Relaxed crystal structures

HfGeSe4 (P21/c), relaxed in r2SCAN+rVV10:
{"group": "P2_1/c", "cell": {"a": 7.239, "b": 6.695, "c": 12.961, "beta": 92.91}, "sites": [["Hf", "4e", 0.151, 0.9846, 0.3777], ["Ge", "4e", 0.6813, 0.3295, 0.895], ["Se", "4e", 0.6774, 0.1727, 0.0569], ["Se", "4e", 0.8107, 0.6542, 0.9345], ["Se", "4e", 0.9367, 0.1915, 0.8097], ["Se", "4e", 0.4062, 0.3084, 0.7942]]}

OsGe2 (Cmce), relaxed in r2SCAN+rVV10:
{"group": "Cmce", "cell": {"a": 10.635, "b": 8.349, "c": 8.56}, "sites": [["Os", "8d", 0.2165, 0, 0], ["Os", "8f", 0.5, 0.3083, 0.1816], ["Ge", "16g", 0.1276, 0.2765, 0.0549], ["Ge", "16g", 0.3733, 0.0488, 0.2277]]}

HfGe7Se16 (P-4), relaxed in r2SCAN+rVV10:
{"group": "P-4", "cell": {"a": 8.254, "c": 9.705}, "sites": [["Hf", "1a", 0, 0, 0], ["Ge", "1c", 0.5, 0.5, 0], ["Ge", "2g", 0, 0.5, 0.4953], ["Ge", "4h", 0.259, 0.2509, 0.2541], ["Se", "4h", 0.2651, 0.0063, 0.1284], ["Se", "4h", 0.7446, 0.5036, 0.1275], ["Se", "4h", 0.2511, 0.5002, 0.6135], ["Se", "4h", 0.006, 0.2523, 0.3706]]}

HfGe11S24 (P2), relaxed in r2SCAN+rVV10:
{"group": "P2", "cell": {"a": 5.567, "b": 9.184, "c": 16.723, "beta": 90.14}, "sites": [["Hf", "1a", 0, -0.0022, 0], ["Ge", "2e", 0.0001, 0.0012, 0.3353], ["Ge", "2e", 0.5026, 0.5013, 0.1703], ["Ge", "1d", 0.5, 0.5, 0.5], ["Ge", "1c", 0.5, 0.2665, 0], ["Ge", "2e", 0.5, 0.2495, 0.3349], ["Ge", "2e", -0.0069, 0.7452, 0.1741], ["Ge", "1b", 0, 0.7496, 0.5], ["S", "2e", 0.2681, 0.1377, 0.0809], ["S", "2e", 0.7529, 0.8665, 0.0922], ["S", "2e", 0.25, 0.126, 0.4136], ["S", "2e", 0.764, 0.8754, 0.4174], ["S", "2e", 0.2509, 0.125, 0.7434], ["S", "2e", 0.766, 0.8762, 0.7477], ["S", "2e", 0.7522, 0.6167, 0.2529], ["S", "2e", 0.2657, 0.3732, 0.2512], ["S", "2e", 0.7502, 0.625, 0.5784], ["S", "2e", 0.2639, 0.374, 0.5819], ["S", "2e", 0.7541, 0.6264, 0.9059], ["S", "2e", 0.2592, 0.3906, 0.9179]]}

ThGeS4 (I41/a), relaxed in r2SCAN+rVV10:
{"group": "I4_1/a", "origin": 2, "cell": {"a": 6.211, "c": 13.912}, "sites": [["Th", "4b", 0, 0.25, 0.625], ["Ge", "4a", 0, 0.25, 0.125], ["S", "16f", 0.1666, 0.996, 0.2105]]}

ThGeS4 (P21/c), relaxed in r2SCAN+rVV10:
{"group": "P2_1/c", "cell": {"a": 7.004, "b": 6.396, "c": 13.526, "beta": 77.98}, "sites": [["Th", "4e", 0.196, 0.9404, 0.3436], ["Ge", "4e", 0.7425, 0.3036, 0.9133], ["S", "4e", 0.6637, 0.1325, 0.0539], ["S", "4e", 0.8098, 0.6287, 0.9555], ["S", "4e", 1.0118, 0.1648, 0.8158], ["S", "4e", 0.5418, 0.2985, 0.8064]]}

HfGe7Si4Se24 (P1), relaxed in r2SCAN+rVV10:
{"group": "P1", "cell": {"a": 11.658, "b": 6.269, "c": 15.065, "alpha": 96.64, "beta": 90.24, "gamma": 62.4}, "sites": [["Hf", "1a", -0.0055, 0.0038, -0.0025], ["Ge", "1a", 0.4946, 0.0136, -0.0002], ["Ge", "1a", 0.3334, 0.6774, 0.0878], ["Ge", "1a", 0.8188, 0.6698, 0.0886], ["Si", "1a", 0.8361, 0.6672, 0.336], ["Si", "1a", 0.3389, 0.6675, 0.3338], ["Si", "1a", 0.1721, 0.3348, 0.4124], ["Si", "1a", 0.6701, 0.3327, 0.4161], ["Ge", "1a", 0.666, 0.3319, 0.6648], ["Ge", "1a", 0.1674, 0.3292, 0.6586], ["Ge", "1a", 0.0051, -0.0067, 0.7407], ["Ge", "1a", 0.5, -0.0011, 0.7484], ["Se", "1a", 0.1281, 1.0112, 0.1281], ["Se", "1a", 0.9461, 0.6512, 0.963], ["Se", "1a", 0.7741, 0.3414, 0.0539], ["Se", "1a", 0.1328, -0.0243, 0.8636], ["Se", "1a", 0.6161, 1.0154, 0.1257], ["Se", "1a", 0.4506, 0.684, 0.9613], ["Se", "1a", 0.2889, 0.3511, 0.0401], ["Se", "1a", 0.6197, 0.0077, 0.875], ["Se", "1a", 0.9683, 0.6508, 0.4507], ["Se", "1a", 0.7924, 0.347, 0.3003], ["Se", "1a", 0.6389, 0.9992, 0.3763], ["Se", "1a", 0.9476, 0.667, 0.212], ["Se", "1a", 0.4666, 0.6495, 0.4519], ["Se", "1a", 0.2904, 0.3541, 0.2952], ["Se", "1a", 0.1419, 1.0002, 0.3734], ["Se", "1a", 0.46, 0.6588, 0.2138], ["Se", "1a", 0.7984, 0.3247, 0.7857], ["Se", "1a", 0.6255, -0.0024, 0.6251], ["Se", "1a", 0.4605, 0.6629, 0.7097], ["Se", "1a", 0.785, 0.3384, 0.538], ["Se", "1a", 0.2916, 0.3306, 0.7833], ["Se", "1a", 0.1229, 0.0018, 0.6151], ["Se", "1a", 0.9618, 0.6623, 0.7024], ["Se", "1a", 0.2884, 0.3386, 0.5338]]}

HfGe8Si3Se24 (P1), relaxed in r2SCAN+rVV10:
{"group": "P1", "cell": {"a": 13.275, "b": 8.25, "c": 9.515, "alpha": 90, "beta": 68.96, "gamma": 89.98}, "sites": [["Hf", "1a", 0.0009, 0.0007, -0.0009], ["Ge", "1a", -0.0001, 0.5, 0.4912], ["Ge", "1a", 0.3355, 0.0028, 0.3388], ["Ge", "1a", 0.6629, 0.001, 0.6705], ["Ge", "1a", 0.1768, 0.2515, 0.1606], ["Ge", "1a", 0.1682, 0.7394, 0.6621], ["Ge", "1a", 0.4978, 0.748, 0.0038], ["Ge", "1a", 0.8306, 0.2612, 0.8296], ["Ge", "1a", 0.8244, 0.7491, 0.3378], ["Si", "1a", 0.3374, 0.5, 0.8276], ["Si", "1a", 0.6644, 0.4982, 0.1681], ["Si", "1a", 0.5021, 0.253, 0.5], ["Se", "1a", 0.1805, 0.0056, 0.0335], ["Se", "1a", 0.8219, 0.9956, 0.2143], ["Se", "1a", 0.0031, 0.735, 0.8681], ["Se", "1a", 0.9952, 0.266, 0.8716], ["Se", "1a", 0.1678, 0.4998, 0.5261], ["Se", "1a", 0.8312, 0.5005, 0.6928], ["Se", "1a", 0.0069, 0.2522, 0.3607], ["Se", "1a", 0.9942, 0.7482, 0.3679], ["Se", "1a", 0.4942, 0.5022, 0.8744], ["Se", "1a", 0.1785, 0.4965, 0.0283], ["Se", "1a", 0.3419, 0.2619, 0.7009], ["Se", "1a", 0.3328, 0.7384, 0.7087], ["Se", "1a", 0.5001, 0.0113, 0.3847], ["Se", "1a", 0.1692, 0.994, 0.5456], ["Se", "1a", 0.336, 0.7528, 0.2161], ["Se", "1a", 0.3368, 0.2526, 0.2161], ["Se", "1a", 0.8287, 0.0083, 0.7121], ["Se", "1a", 0.4991, 0.9974, 0.8804], ["Se", "1a", 0.6633, 0.749, 0.5518], ["Se", "1a", 0.6594, 0.2492, 0.545], ["Se", "1a", 0.8237, 0.5029, 0.2084], ["Se", "1a", 0.507, 0.4915, 0.3734], ["Se", "1a", 0.6671, 0.2617, 0.0427], ["Se", "1a", 0.6628, 0.7376, 0.0484]]}

ZrGe8Si3Se24 (P1), relaxed in r2SCAN+rVV10:
{"group": "P1", "cell": {"a": 13.295, "b": 8.253, "c": 9.508, "alpha": 90, "beta": 69, "gamma": 90}, "sites": [["Zr", "1a", 0.0011, 0.0007, 0.0006], ["Ge", "1a", -0.0001, 0.5, 0.4898], ["Ge", "1a", 0.3356, 0.0029, 0.3396], ["Ge", "1a", 0.6627, 0.001, 0.6713], ["Ge", "1a", 0.1781, 0.2513, 0.1604], ["Ge", "1a", 0.1678, 0.7386, 0.662], ["Ge", "1a", 0.4977, 0.748, 0.0043], ["Ge", "1a", 0.8309, 0.262, 0.8291], ["Ge", "1a", 0.8232, 0.7494, 0.3388], ["Si", "1a", 0.3374, 0.5001, 0.8274], ["Si", "1a", 0.6644, 0.4982, 0.1679], ["Si", "1a", 0.5022, 0.253, 0.5003], ["Se", "1a", 0.1835, 0.0063, 0.032], ["Se", "1a", 0.8192, 0.9949, 0.2155], ["Se", "1a", 0.0034, 0.7327, 0.8679], ["Se", "1a", 0.9947, 0.2685, 0.8718], ["Se", "1a", 0.1675, 0.4997, 0.5248], ["Se", "1a", 0.8314, 0.5006, 0.6912], ["Se", "1a", 0.0077, 0.2517, 0.3592], ["Se", "1a", 0.9935, 0.7487, 0.3672], ["Se", "1a", 0.4939, 0.5023, 0.8748], ["Se", "1a", 0.179, 0.4962, 0.0283], ["Se", "1a", 0.3421, 0.2621, 0.7006], ["Se", "1a", 0.3326, 0.738, 0.7081], ["Se", "1a", 0.5001, 0.0113, 0.3851], ["Se", "1a", 0.1693, 0.9937, 0.5461], ["Se", "1a", 0.3362, 0.7529, 0.2168], ["Se", "1a", 0.3373, 0.2532, 0.2175], ["Se", "1a", 0.8285, 0.0086, 0.7124], ["Se", "1a", 0.499, 0.9975, 0.8809], ["Se", "1a", 0.6628, 0.7486, 0.5535], ["Se", "1a", 0.6592, 0.2492, 0.5458], ["Se", "1a", 0.8232, 0.5032, 0.209], ["Se", "1a", 0.5074, 0.4914, 0.3734], ["Se", "1a", 0.6673, 0.2621, 0.0419], ["Se", "1a", 0.6627, 0.7375, 0.0483]]}

ZrGe8Si3Se24 (C2), relaxed in r2SCAN+rVV10:
{"group": "C2", "cell": {"a": 24.698, "b": 9.537, "c": 8.271, "beta": 90.02}, "sites": [["Zr", "2a", 0, 0, 0], ["Ge", "4c", 0.0832, 0.2543, 0.7369], ["Ge", "4c", 0.0877, 0.7449, 0.2534], ["Ge", "4c", 0.1675, 0.493, 0.9999], ["Ge", "4c", 0.2488, 0.7469, 0.7475], ["Si", "2b", 0, 0.5073, 0.5], ["Si", "4c", 0.1672, 0.0005, 0.4991], ["Se", "4c", 0.0017, 0.1267, 0.7295], ["Se", "4c", 0.0026, 0.6268, 0.2602], ["Se", "4c", 0.0814, 0.394, 0.4994], ["Se", "4c", 0.0843, 0.3678, 0.9922], ["Se", "4c", 0.088, 0.8772, 0.497], ["Se", "4c", 0.0894, 0.8683, 0.0069], ["Se", "4c", 0.1656, 0.1245, 0.735], ["Se", "4c", 0.1675, 0.6164, 0.7513], ["Se", "4c", 0.1679, 0.1214, 0.261], ["Se", "4c", 0.1685, 0.6119, 0.251], ["Se", "4c", 0.2463, 0.8769, 0.5016], ["Se", "4c", 0.2496, 0.8683, 0.9969]]}
